Relaxed structures from a DFT study of an adatom of O on free-standing monolayer 1T-ZrS2

They can include metastable forms and reference structures, such as a clean host or a free molecule. Learned potentials proposed many of the starting structures, and made any amorphous part.

A slab (OS72Zr36, charge +2), relaxed in HSE06:
109
Lattice="22.0655 0 0 -11.0328 19.1093 0 0 0 19" pbc="T T F"
S 16.416 1.159 7.821
S 7.333 10.412 7.836
S 9.164 13.798 7.845
S 12.911 13.767 7.825
S 11.169 17.027 7.771
S 12.755 1.121 7.882
S 14.679 4.268 7.922
S 12.846 7.404 7.922
S 16.566 7.414 7.931
S -3.63 10.592 7.935
S 11.014 10.551 7.893
S 14.738 10.583 7.875
S -5.465 13.789 7.888
S -1.788 13.788 7.945
S -7.291 17.007 7.891
S -3.648 16.995 7.93
S 0.016 16.976 7.948
S 3.647 17.003 7.909
S 7.369 17.036 7.939
S 20.233 1.004 8.008
S 1.849 1.067 7.995
S 5.518 1.084 7.991
S 9.151 1.083 7.96
S 0.018 4.214 8.031
S 7.317 4.25 8.031
S 18.386 4.237 7.96
S 10.971 4.266 7.954
S -1.806 7.412 7.985
S 1.851 7.406 8.042
S 5.498 7.396 8.048
S 9.155 7.397 7.993
S 0.035 10.604 7.987
S 3.702 10.607 8.028
S 1.891 13.805 7.99
S 3.658 4.225 8.057
S 5.608 13.898 8.05
Zr 7.374 12.421 9.072
Zr 9.398 15.939 9.064
Zr 18.159 0.14 9.176
Zr 14.578 0.07 9.272
Zr 14.695 6.403 9.35
Zr -5.486 9.543 9.343
Zr 12.903 9.55 9.301
Zr -7.307 12.71 9.277
Zr -3.645 12.721 9.347
Zr 11.085 12.701 9.251
Zr -9.089 15.879 9.26
Zr -5.472 15.903 9.331
Zr 5.428 16.082 9.346
Zr 10.981 0.01 9.37
Zr 9.165 3.18 9.433
Zr 12.821 3.212 9.365
Zr 20.204 3.165 9.388
Zr 16.476 3.278 9.387
Zr 11.031 6.338 9.404
Zr -3.664 6.371 9.379
Zr -1.824 9.546 9.416
Zr 9.258 9.453 9.427
Zr 1.831 9.551 9.435
Zr 0.026 12.73 9.403
Zr 3.708 12.755 9.425
Zr -1.84 15.914 9.365
Zr 1.794 15.932 9.425
Zr -10.934 19.091 9.393
Zr -7.307 19.091 9.404
Zr -3.676 19.101 9.406
Zr 1.84 3.169 9.502
Zr 5.513 3.167 9.486
Zr 3.657 6.325 9.489
Zr 7.344 6.338 9.495
Zr -0.01 6.351 9.454
Zr 5.459 9.46 9.492
O 9.699 17.739 10.357
S 11.047 14.848 10.632
S 9.153 11.73 10.677
S 12.873 11.689 10.716
S -7.344 14.826 10.732
S 5.336 18.201 10.731
S 11.028 2.12 10.821
S 14.658 2.145 10.769
S 18.321 2.075 10.771
S -1.87 5.27 10.845
S 12.874 5.321 10.812
S 16.528 5.326 10.816
S -3.685 8.488 10.814
S 11.077 8.508 10.82
S 14.71 8.51 10.773
S -5.515 11.676 10.758
S -1.826 11.682 10.82
S 5.66 11.714 10.76
S -3.667 14.844 10.787
S 0.008 14.866 10.835
S 3.746 14.922 10.826
S -9.159 17.963 10.778
S -5.507 17.995 10.816
S -1.842 18.029 10.817
S 1.811 18.087 10.786
S -0.043 2.023 10.857
S 3.675 2.065 10.891
S 7.36 2.091 10.877
S 1.815 5.281 10.92
S 5.508 5.287 10.923
S 9.213 5.297 10.877
S 0 8.49 10.868
S 3.666 8.488 10.917
S 7.382 8.499 10.876
S 1.883 11.702 10.853
S 7.647 15.85 11.123
S 8.313 17.819 11.229

A slab (OS72Zr36, charge +1, net moment 1 μB), relaxed in HSE06:
109
Lattice="22.0655 0 0 -11.0328 19.1093 0 0 0 19" pbc="T T F"
S -5.519 13.753 7.83
S -7.359 16.988 7.787
S -3.637 17.013 7.829
S 5.579 1.113 7.856
S 9.207 1.09 7.922
S 12.868 1.084 7.947
S -1.844 7.41 7.942
S 1.833 7.414 7.947
S 16.529 7.424 7.948
S -3.682 10.585 7.892
S 0.01 10.599 7.904
S 3.684 10.613 7.935
S 14.693 10.59 7.923
S 12.859 13.723 7.858
S -1.818 13.789 7.852
S 1.859 13.801 7.904
S 5.529 13.815 7.947
S 0.025 17.005 7.891
S 3.693 17.002 7.941
S 16.528 1.083 7.985
S -0.01 4.221 8
S 3.654 4.219 7.996
S 7.341 4.245 7.974
S 11.023 4.259 7.974
S 14.696 4.255 7.981
S 18.359 4.254 7.986
S 5.514 7.422 7.962
S 9.191 7.434 7.972
S 12.856 7.434 7.974
S 7.362 10.624 7.963
S 11.028 10.631 7.976
S 9.206 13.836 7.998
S 7.373 17.008 8
S 1.723 0.982 8.117
S 20.19 1.083 8.075
S 11.045 17.125 8.118
Zr 3.821 0.032 9.148
Zr 12.916 15.784 9.151
Zr -5.475 15.901 9.179
Zr -1.832 9.554 9.338
Zr -7.314 12.686 9.328
Zr -3.651 12.729 9.276
Zr 0.014 12.732 9.314
Zr -1.816 15.907 9.275
Zr 1.843 15.92 9.337
Zr -3.611 19.101 9.327
Zr 11.051 0.001 9.355
Zr 14.691 0.005 9.392
Zr 18.317 0.019 9.448
Zr 5.527 3.223 9.436
Zr 9.197 3.194 9.406
Zr 12.859 3.194 9.408
Zr 16.516 3.204 9.441
Zr 20.176 3.237 9.448
Zr -0.008 6.373 9.391
Zr 3.66 6.374 9.383
Zr 7.354 6.382 9.398
Zr 11.029 6.372 9.419
Zr 14.697 6.377 9.409
Zr 18.374 6.384 9.393
Zr -5.507 9.539 9.357
Zr 9.183 9.55 9.399
Zr 12.865 9.548 9.407
Zr 1.839 9.554 9.363
Zr 5.508 9.56 9.378
Zr 3.678 12.74 9.363
Zr 11.005 12.712 9.437
Zr 7.343 12.753 9.384
Zr 5.51 15.931 9.391
Zr 1.826 3.182 9.457
Zr 9.19 15.938 9.458
Zr 21.915 0.087 9.63
S -1.845 11.696 10.744
S -7.327 14.895 10.677
S -3.693 14.873 10.68
S -0.018 14.86 10.744
S -5.531 18.008 10.676
S 3.702 2.006 10.776
S 7.356 2.079 10.804
S 11.019 2.104 10.821
S 14.677 2.12 10.845
S 1.836 5.323 10.844
S 5.506 5.308 10.841
S 9.18 5.307 10.839
S 12.861 5.314 10.846
S 16.536 5.338 10.846
S -3.676 8.526 10.8
S -0.007 8.511 10.797
S 3.668 8.498 10.809
S 7.344 8.499 10.828
S 11.027 8.505 10.839
S 14.721 8.514 10.822
S -5.493 11.706 10.757
S 1.825 11.686 10.78
S 5.507 11.684 10.809
S 9.189 11.688 10.842
S 12.911 11.7 10.805
S 3.658 14.861 10.796
S 7.34 14.858 10.845
S 11.147 14.902 10.778
S -1.851 18.015 10.757
S 1.811 18.031 10.799
S 18.339 2.151 10.877
S -0.051 2.255 10.936
S -1.859 5.363 10.851
S 5.458 18.038 10.851
S 9.054 18.027 10.936
S -8.613 17.718 11.17
O -9.97 18.494 11.213

A slab (OS72Zr36, charge +1, net moment 1 μB), relaxed in HSE06:
109
Lattice="22.0655 0 0 -11.0328 19.1093 0 0 0 19" pbc="T T F"
S 16.46 1.041 7.836
S 7.384 16.905 7.828
S 12.701 1.125 7.891
S 14.645 4.24 7.929
S 18.394 4.246 7.865
S 0.039 4.251 7.925
S 1.869 7.438 7.929
S 12.834 7.406 7.941
S 16.534 7.435 7.876
S -1.824 7.452 7.884
S 7.36 10.523 7.913
S -3.67 10.637 7.915
S 0.015 10.646 7.936
S 3.685 10.619 7.947
S 11.024 10.581 7.934
S 14.706 10.599 7.91
S 5.52 13.732 7.882
S 12.861 13.721 7.879
S -5.507 13.819 7.944
S 9.205 13.751 7.902
S 20.371 1.014 7.958
S 1.922 1.08 8.024
S 3.725 4.234 8.025
S 10.987 4.221 8.036
S 5.533 7.394 7.982
S 9.184 7.374 7.977
S -1.826 13.834 7.962
S 1.856 13.832 7.975
S -7.361 17.038 8.012
S -3.677 17.029 8.048
S -0.006 17.017 8.039
S 3.748 17.018 8.018
S 5.542 1.084 8.069
S 9.157 1.064 8.098
S 7.351 4.213 8.081
S 10.987 17.066 8.075
Zr 18.373 0.045 9.045
Zr 14.455 0.148 9.151
Zr 12.878 15.791 9.248
Zr -1.836 3.237 9.346
Zr 16.543 3.223 9.301
Zr -3.673 6.391 9.286
Zr -0.001 6.401 9.328
Zr 14.716 6.384 9.326
Zr -5.505 9.554 9.331
Zr -1.835 9.573 9.341
Zr 7.362 12.645 9.303
Zr 5.58 15.782 9.274
Zr 9.182 15.796 9.327
Zr 1.861 3.276 9.435
Zr 3.685 6.393 9.414
Zr 11.013 6.381 9.438
Zr 5.512 9.528 9.387
Zr 9.194 9.508 9.387
Zr 12.883 9.526 9.357
Zr 1.834 9.554 9.367
Zr -7.328 12.7 9.351
Zr -3.671 12.739 9.376
Zr 0.007 12.749 9.39
Zr 3.665 12.699 9.41
Zr 11.04 12.653 9.394
Zr -5.523 15.907 9.412
Zr -1.843 15.906 9.434
Zr 1.855 15.925 9.425
Zr 0.157 0.119 9.458
Zr 3.766 0.071 9.459
Zr 9.179 3.191 9.546
Zr 12.825 3.276 9.469
Zr 7.354 6.361 9.47
Zr -0.096 19.097 9.531
Zr 5.529 3.222 9.557
Zr -3.682 19.103 9.557
S 18.365 2.072 10.645
S 14.736 2.06 10.737
S 16.566 5.294 10.741
S 7.362 14.718 10.749
S -0.025 2.236 10.833
S -1.858 5.329 10.761
S 1.809 5.361 10.839
S -3.675 8.479 10.753
S -0.011 8.499 10.783
S 3.666 8.511 10.828
S 7.354 8.51 10.85
S 11.052 8.501 10.833
S 14.73 8.483 10.777
S 9.19 11.646 10.803
S -5.517 11.66 10.798
S -1.835 11.672 10.803
S 1.844 11.677 10.833
S 5.534 11.659 10.799
S 12.886 11.654 10.799
S -7.398 14.828 10.785
S -3.692 14.84 10.845
S 11.027 14.84 10.762
S 3.758 14.885 10.798
S 1.93 18.107 10.807
S 3.644 2.139 10.922
S 11.056 2.133 10.926
S 9.202 5.34 10.922
S 12.911 5.337 10.865
S 5.494 5.352 10.928
S 0.032 14.865 10.852
S -5.569 18.007 10.921
S 7.349 2.125 10.981
S -9.15 17.82 11.027
S 6.286 17.818 10.988
S 8.366 17.821 11.03
S -1.84 18.012 10.97
O 11.326 18.232 11.172

A slab (OS72Zr36, charge +1, net moment 1 μB), relaxed in HSE06:
109
Lattice="22.0655 0 0 -11.0328 19.1093 0 0 0 19" pbc="T T F"
S 5.515 13.749 7.826
S 1.814 13.786 7.847
S 3.633 17.009 7.826
S 7.352 16.985 7.783
S 9.192 1.081 7.949
S 12.853 1.087 7.92
S 16.483 1.106 7.854
S -1.836 7.408 7.94
S 1.842 7.405 7.94
S 5.533 7.418 7.949
S -3.689 10.609 7.926
S -0.014 10.595 7.897
S 3.678 10.581 7.888
S 7.368 10.584 7.92
S 9.2 13.717 7.853
S -5.534 13.814 7.941
S -1.864 13.799 7.897
S -3.698 17.001 7.94
S -0.03 17.003 7.888
S 5.532 1.08 7.99
S 0.008 4.215 8
S 3.703 4.249 7.99
S 14.72 4.24 7.971
S 18.408 4.213 7.991
S 7.365 4.251 7.984
S 11.038 4.255 7.975
S 9.205 7.43 7.975
S 12.869 7.429 7.968
S 16.547 7.418 7.955
S 11.033 10.626 7.971
S 14.698 10.62 7.955
S 12.854 13.834 7.991
S -7.377 17.008 8
S 20.338 0.974 8.119
S 1.871 1.079 8.082
S 11.015 17.125 8.117
Zr 18.239 0.029 9.149
Zr 9.145 15.782 9.144
Zr 5.473 15.897 9.178
Zr 1.828 9.55 9.333
Zr -0.018 12.728 9.307
Zr 3.648 12.725 9.271
Zr 7.311 12.683 9.323
Zr -1.847 15.916 9.333
Zr 1.812 15.903 9.271
Zr 3.606 19.097 9.324
Zr 7.372 0.001 9.395
Zr 5.546 3.201 9.445
Zr 9.203 3.19 9.412
Zr 12.864 3.191 9.405
Zr 16.535 3.221 9.432
Zr -3.663 6.371 9.375
Zr 0.005 6.369 9.387
Zr 3.688 6.383 9.395
Zr 7.365 6.373 9.412
Zr 11.032 6.369 9.419
Zr 14.707 6.379 9.393
Zr 5.504 9.536 9.355
Zr 9.196 9.544 9.406
Zr 12.879 9.547 9.394
Zr -5.513 9.556 9.369
Zr -1.843 9.551 9.355
Zr -7.347 12.75 9.376
Zr -3.683 12.736 9.355
Zr 11.056 12.708 9.43
Zr -5.514 15.928 9.388
Zr -0.022 19.106 9.354
Zr 3.746 0.017 9.453
Zr -1.829 3.179 9.454
Zr 1.888 3.234 9.452
Zr -9.193 15.934 9.454
Zr 0.145 0.083 9.64
S 1.839 11.692 10.738
S 0.014 14.854 10.738
S 3.689 14.868 10.676
S 7.323 14.892 10.674
S 5.527 18.003 10.675
S 18.359 2.002 10.773
S 7.384 2.116 10.849
S 11.044 2.099 10.822
S 14.707 2.075 10.801
S -1.842 5.32 10.84
S 5.525 5.336 10.849
S 9.202 5.312 10.848
S 12.883 5.304 10.837
S 16.557 5.305 10.835
S -3.673 8.494 10.8
S 0.002 8.509 10.791
S 3.671 8.523 10.798
S 7.341 8.512 10.822
S 11.036 8.503 10.838
S 14.718 8.496 10.822
S -5.512 11.68 10.801
S -1.831 11.682 10.771
S 5.489 11.702 10.753
S 9.151 11.698 10.801
S 12.872 11.685 10.835
S -7.345 14.853 10.84
S -3.662 14.855 10.791
S 10.914 14.898 10.772
S -1.815 18.025 10.798
S 1.847 18.01 10.753
S 3.722 2.148 10.884
S 0.045 2.252 10.938
S 1.853 5.362 10.852
S -9.06 18.021 10.938
S -5.462 18.032 10.852
S 8.612 17.696 11.169
O 9.959 18.492 11.217

A slab (OS72Zr36), relaxed in HSE06:
109
Lattice="22.0655 0 0 -11.0328 19.1093 0 0 0 19" pbc="T T F"
S 1.925 1.113 7.595
S 5.546 1.071 7.702
S -0.01 4.267 7.736
S 3.699 4.27 7.705
S 7.395 4.271 7.747
S -7.343 16.969 7.731
S -3.668 16.975 7.748
S 9.223 1.075 7.759
S 12.899 1.076 7.834
S 20.11 1.077 7.759
S 11.077 4.267 7.825
S -1.873 7.431 7.814
S 1.833 7.446 7.754
S 5.541 7.451 7.763
S 9.233 7.46 7.826
S -3.7 10.603 7.834
S -0.018 10.612 7.792
S 3.685 10.629 7.791
S 7.379 10.634 7.837
S -5.534 13.772 7.81
S -1.851 13.787 7.789
S 1.842 13.803 7.808
S 10.987 16.88 7.756
S 0.015 16.987 7.787
S 14.755 4.236 7.894
S 18.346 4.246 7.858
S 12.9 7.448 7.879
S 16.546 7.428 7.881
S 14.706 10.615 7.88
S 11.045 10.661 7.895
S 5.524 13.832 7.864
S 12.85 13.766 7.855
S 3.707 16.978 7.863
S 16.651 1.007 7.986
S 9.196 13.917 7.986
S 7.373 16.998 8.021
Zr 0.095 0.055 8.858
Zr 3.725 0.002 9.135
Zr 1.864 3.226 9.138
Zr 5.534 3.196 9.136
Zr 7.382 0.008 9.155
Zr 11.051 0.001 9.224
Zr -1.814 3.167 9.175
Zr 9.207 3.193 9.204
Zr -0.004 6.378 9.193
Zr 3.697 6.39 9.16
Zr 7.368 6.379 9.206
Zr -1.841 9.556 9.249
Zr 1.839 9.555 9.204
Zr 5.527 9.572 9.229
Zr -3.678 12.738 9.246
Zr 0 12.74 9.22
Zr -5.511 15.917 9.187
Zr -1.839 15.926 9.198
Zr 1.828 15.928 9.249
Zr -9.197 15.956 9.171
Zr 12.883 3.185 9.287
Zr -3.669 6.357 9.305
Zr 11.045 6.377 9.278
Zr 14.723 6.367 9.322
Zr -5.517 9.555 9.308
Zr 9.199 9.566 9.288
Zr 12.875 9.568 9.322
Zr 3.675 12.73 9.252
Zr -7.362 12.754 9.301
Zr 7.365 12.764 9.287
Zr 3.702 19.107 9.285
Zr 16.567 3.159 9.354
Zr 11.019 12.769 9.352
Zr 5.486 15.908 9.365
Zr 9.18 16.026 9.53
Zr 7.435 19.047 9.533
O 9.49 18.22 10.005
S 0.059 2.037 10.504
S -9.239 18.142 10.502
S 3.688 2.129 10.555
S 7.344 2.125 10.597
S 1.858 5.289 10.594
S 5.512 5.297 10.6
S 0.016 8.48 10.649
S 3.671 8.471 10.63
S -3.682 14.885 10.644
S -5.522 18.074 10.589
S -1.861 18.054 10.624
S 11.012 2.118 10.669
S 14.7 2.119 10.744
S -1.786 5.284 10.657
S 9.178 5.299 10.661
S 12.865 5.305 10.728
S -3.655 8.498 10.718
S 7.341 8.478 10.672
S 11.027 8.49 10.728
S 5.489 11.649 10.689
S -5.501 11.698 10.715
S -1.835 11.682 10.672
S 1.822 11.661 10.659
S 9.186 11.673 10.745
S 3.62 14.832 10.723
S -7.349 14.922 10.652
S -0.025 14.86 10.656
S 1.798 18.04 10.685
S 18.487 2.152 10.772
S 16.571 5.309 10.76
S 14.718 8.498 10.752
S 12.884 11.698 10.758
S 7.28 14.776 10.804
S 11.108 14.937 10.769
S 5.4 18.028 10.804
S 8.668 17.743 11.405

A slab (OS72Zr36, charge -1, net moment 1 μB), relaxed in HSE06:
109
Lattice="22.0655 0 0 -11.0328 19.1093 0 0 0 19" pbc="T T F"
S 9.169 1.043 7.211
S 12.897 1.041 7.212
S 7.304 4.213 7.232
S 11.03 4.23 7.171
S 14.756 4.214 7.225
S -1.822 7.402 7.227
S 1.823 7.403 7.232
S 5.496 7.419 7.2
S 9.183 7.434 7.168
S 12.878 7.433 7.165
S 16.566 7.419 7.192
S -3.676 10.621 7.17
S 0.001 10.611 7.168
S 3.675 10.625 7.179
S 7.353 10.647 7.205
S 14.709 10.641 7.196
S 11.031 10.669 7.222
S -5.534 13.836 7.246
S -1.846 13.807 7.177
S 1.85 13.808 7.184
S 0.003 16.976 7.189
S 5.534 13.84 7.262
S -3.715 16.983 7.255
S 3.719 16.981 7.267
S 5.434 1.027 7.388
S 16.63 1.022 7.387
S 0.002 4.178 7.43
S 3.614 4.188 7.375
S 18.448 4.19 7.364
S 9.202 13.887 7.381
S 12.858 13.883 7.371
S -7.41 17.02 7.45
S 7.407 17.017 7.463
S 20.374 0.968 7.841
S 11.03 17.154 7.837
S 1.686 0.969 7.852
Zr 9.189 3.177 8.617
Zr 12.876 3.176 8.614
Zr 7.348 6.367 8.613
Zr 11.032 6.368 8.587
Zr 14.716 6.366 8.607
Zr -5.516 9.555 8.602
Zr -1.839 9.553 8.61
Zr 1.841 9.553 8.617
Zr 5.516 9.556 8.61
Zr 9.191 9.561 8.609
Zr 12.872 9.56 8.606
Zr -3.681 12.743 8.622
Zr 0.002 12.742 8.597
Zr 3.684 12.743 8.636
Zr -1.841 15.929 8.635
Zr 1.844 15.929 8.643
Zr 0 19.106 8.619
Zr -3.666 6.355 8.671
Zr 0 6.36 8.727
Zr 3.664 6.355 8.681
Zr -7.362 12.757 8.685
Zr 7.362 12.76 8.702
Zr -3.699 19.103 8.702
Zr 3.7 19.103 8.709
Zr 5.501 3.174 8.766
Zr 16.563 3.174 8.755
Zr 11.032 12.755 8.75
Zr -5.527 15.93 8.758
Zr 5.529 15.931 8.781
Zr -1.816 3.158 8.961
Zr 1.813 3.158 8.974
Zr -9.208 15.957 8.974
Zr 9.208 15.96 8.989
Zr -7.394 19.099 8.994
Zr 7.395 19.101 8.997
S 9.207 5.316 10.036
S 12.86 5.317 10.033
S 7.356 8.493 10.044
S 11.034 8.478 10.031
S 14.711 8.493 10.038
S -1.827 11.68 10.042
S 1.823 11.68 10.048
Zr 0.008 0.015 10.088
S 7.416 2.132 10.126
S 11.033 2.126 10.05
S 14.651 2.138 10.123
S 5.549 5.361 10.117
S 16.516 5.362 10.108
S -3.681 8.536 10.06
S 3.681 8.537 10.067
S -0.002 8.56 10.082
S -5.481 11.648 10.068
S 5.482 11.646 10.079
S 9.175 11.618 10.118
S 12.897 11.619 10.112
S -3.618 14.823 10.1
S -0.002 14.843 10.056
S 3.615 14.824 10.113
S -1.796 18.03 10.081
S 1.795 18.032 10.086
S -1.872 5.476 10.214
S 1.869 5.478 10.221
S -7.235 14.748 10.232
S 7.241 14.749 10.249
S -5.359 17.994 10.243
S 3.778 2.189 10.347
S 18.287 2.197 10.338
S 11.038 14.734 10.337
S 5.362 18.003 10.253
S -0.007 2.637 10.587
S -8.774 17.793 10.598
S 8.788 17.809 10.603
O 0.029 0.051 11.835

A slab (OS72Zr36, net moment 2 μB), relaxed in HSE06:
109
Lattice="22.0655 0 0 -11.0328 19.1093 0 0 0 19" pbc="T T F"
S 0 4.238 7.619
S 11.033 4.229 7.636
S -1.834 7.425 7.599
S 1.835 7.424 7.601
S 5.526 7.423 7.612
S 9.193 7.418 7.624
S 12.871 7.418 7.622
S 16.54 7.423 7.608
S -3.683 10.621 7.597
S 0.002 10.623 7.589
S 3.685 10.62 7.602
S 7.362 10.615 7.626
S 11.033 10.619 7.638
S 14.704 10.615 7.622
S -5.525 13.811 7.643
S -1.843 13.807 7.615
S 1.846 13.807 7.617
S 5.527 13.811 7.647
S 0.002 16.984 7.638
S 5.467 1.032 7.717
S 9.184 1.044 7.651
S 12.885 1.044 7.651
S 16.602 1.031 7.719
S 3.688 4.237 7.656
S 7.338 4.22 7.652
S 14.728 4.22 7.65
S 18.379 4.238 7.655
S 9.2 13.813 7.688
S 12.866 13.814 7.687
S -7.374 17.001 7.736
S -3.694 16.983 7.661
S 3.697 16.983 7.664
S 7.377 17.002 7.74
S 1.73 0.987 7.917
S 20.337 0.989 7.921
S 11.034 17.076 7.908
Zr -3.668 6.366 9.038
Zr 3.667 6.363 9.042
Zr -1.837 9.55 9.02
Zr 1.839 9.549 9.023
Zr 5.515 9.543 9.041
Zr 16.551 9.544 9.036
Zr -3.678 12.733 9.049
Zr 0.001 12.736 9.036
Zr -1.829 3.226 9.112
Zr 1.829 3.222 9.112
Zr 5.482 3.167 9.128
Zr 9.182 3.175 9.073
Zr 12.884 3.175 9.072
Zr 16.582 3.168 9.127
Zr 0.001 6.359 9.057
Zr 7.347 6.35 9.057
Zr 11.033 6.353 9.056
Zr 14.718 6.351 9.055
Zr 9.191 9.539 9.057
Zr 12.875 9.539 9.055
Zr 3.68 12.733 9.054
Zr 7.356 12.733 9.082
Zr 11.033 12.724 9.107
Zr 14.711 12.733 9.078
Zr -5.526 15.915 9.115
Zr -1.841 15.92 9.067
Zr 1.843 15.92 9.07
Zr 5.529 15.915 9.119
Zr -3.686 19.102 9.103
Zr 0.001 19.106 9.08
Zr 3.689 19.102 9.104
Zr 9.208 15.919 9.178
Zr 12.861 15.918 9.177
Zr -7.367 19.102 9.236
Zr 7.371 19.103 9.242
Zr 0.003 0.051 9.624
S 7.371 2.115 10.531
S 11.034 2.114 10.507
S 14.696 2.116 10.531
S 5.51 5.328 10.51
S 9.194 5.303 10.499
S 12.874 5.303 10.497
S 16.556 5.33 10.507
S -1.85 5.38 10.526
S 1.849 5.379 10.528
S -3.669 8.504 10.466
S -0.001 8.508 10.465
S 3.669 8.503 10.47
S 7.349 8.483 10.487
S 11.034 8.476 10.489
S 14.719 8.484 10.483
S 9.185 11.642 10.515
S 12.884 11.642 10.513
S -5.499 11.653 10.487
S -1.831 11.665 10.468
S 1.832 11.665 10.471
S 5.501 11.653 10.492
S -3.655 14.833 10.51
S 0 14.842 10.491
S 3.657 14.834 10.513
S -1.828 18.028 10.516
S 1.829 18.029 10.517
S 3.69 2.153 10.606
S 18.377 2.157 10.606
S -7.314 14.801 10.559
S 7.317 14.801 10.562
S 11.035 14.791 10.596
S -5.463 18.013 10.583
S 5.465 18.013 10.586
S -9.046 17.912 10.725
S 9.051 17.91 10.727
S 0.001 2.497 10.788
O -0.009 0.985 11.411

A slab (OS72Zr36, charge -2), relaxed in HSE06:
109
Lattice="22.0655 0 0 -11.0328 19.1093 0 0 0 19" pbc="T T F"
S 11.033 4.235 7.138
S 9.185 7.437 7.137
S 12.882 7.437 7.137
S 9.172 1.045 7.176
S 12.894 1.045 7.176
S 7.309 4.219 7.194
S 14.757 4.219 7.194
S -1.817 7.403 7.227
S 1.817 7.403 7.227
S 5.492 7.42 7.175
S 16.574 7.42 7.175
S -3.668 10.622 7.16
S 0 10.608 7.161
S 3.668 10.622 7.16
S 7.353 10.643 7.175
S 14.713 10.643 7.175
S 11.033 10.67 7.194
S -5.529 13.834 7.228
S -1.845 13.805 7.162
S 1.846 13.805 7.162
S 5.53 13.834 7.228
S -3.712 16.981 7.228
S 0 16.975 7.161
S 3.713 16.981 7.228
S 5.445 1.032 7.34
S 16.621 1.032 7.34
S 3.617 4.199 7.339
S 18.45 4.199 7.339
S 9.205 13.878 7.34
S 12.862 13.878 7.34
S 0 4.193 7.407
S -7.401 17.012 7.408
S 7.401 17.012 7.407
S 1.692 0.976 7.791
S 20.374 0.977 7.79
S 11.033 17.156 7.792
Zr 9.188 3.176 8.582
Zr 12.878 3.177 8.582
Zr 7.345 6.368 8.582
Zr 11.033 6.37 8.557
Zr 14.721 6.369 8.581
Zr -1.839 9.549 8.612
Zr 1.839 9.549 8.612
Zr -5.513 9.556 8.585
Zr 5.513 9.556 8.585
Zr 9.19 9.564 8.581
Zr 12.876 9.564 8.582
Zr -3.682 12.742 8.612
Zr 0 12.739 8.585
Zr 3.683 12.742 8.612
Zr -1.843 15.927 8.613
Zr 1.844 15.927 8.613
Zr 0 19.105 8.586
Zr 5.5 3.175 8.722
Zr 16.566 3.175 8.722
Zr -3.659 6.354 8.668
Zr 0 6.354 8.737
Zr 3.66 6.354 8.668
Zr -7.359 12.763 8.668
Zr 7.36 12.763 8.668
Zr 11.033 12.759 8.722
Zr -5.529 15.932 8.738
Zr 5.53 15.932 8.738
Zr -3.7 19.101 8.669
Zr 3.7 19.101 8.669
Zr -1.814 3.148 8.925
Zr 1.814 3.148 8.925
Zr -9.212 15.964 8.926
Zr 9.213 15.964 8.926
Zr -7.399 19.105 8.926
Zr 7.4 19.106 8.926
S 11.033 2.127 10.016
S 9.207 5.316 10.003
S 12.859 5.316 10.003
S 7.359 8.491 10.016
S 11.033 8.478 10.002
S 14.708 8.491 10.016
S -1.827 11.684 10.033
S 1.827 11.684 10.033
S 0 14.849 10.033
Zr 0.001 -0.001 10.115
S 7.415 2.134 10.088
S 14.652 2.134 10.088
S 5.556 5.354 10.087
S 16.51 5.354 10.087
S -3.688 8.535 10.05
S 3.689 8.535 10.05
S 0 8.56 10.08
S -5.485 11.647 10.051
S 5.485 11.647 10.05
S 9.174 11.621 10.087
S 12.892 11.621 10.087
S -3.619 14.829 10.081
S 3.619 14.828 10.081
S -1.796 18.035 10.051
S 1.797 18.035 10.051
S -1.877 5.458 10.204
S 1.877 5.458 10.204
S -7.244 14.754 10.205
S 7.245 14.754 10.205
S -5.367 18.006 10.205
S 5.368 18.006 10.205
S 3.78 2.182 10.299
S 18.286 2.182 10.299
S 11.033 14.744 10.3
S 0 2.608 10.55
S -8.773 17.805 10.551
S 8.774 17.805 10.55
O 0.001 -0.001 11.863
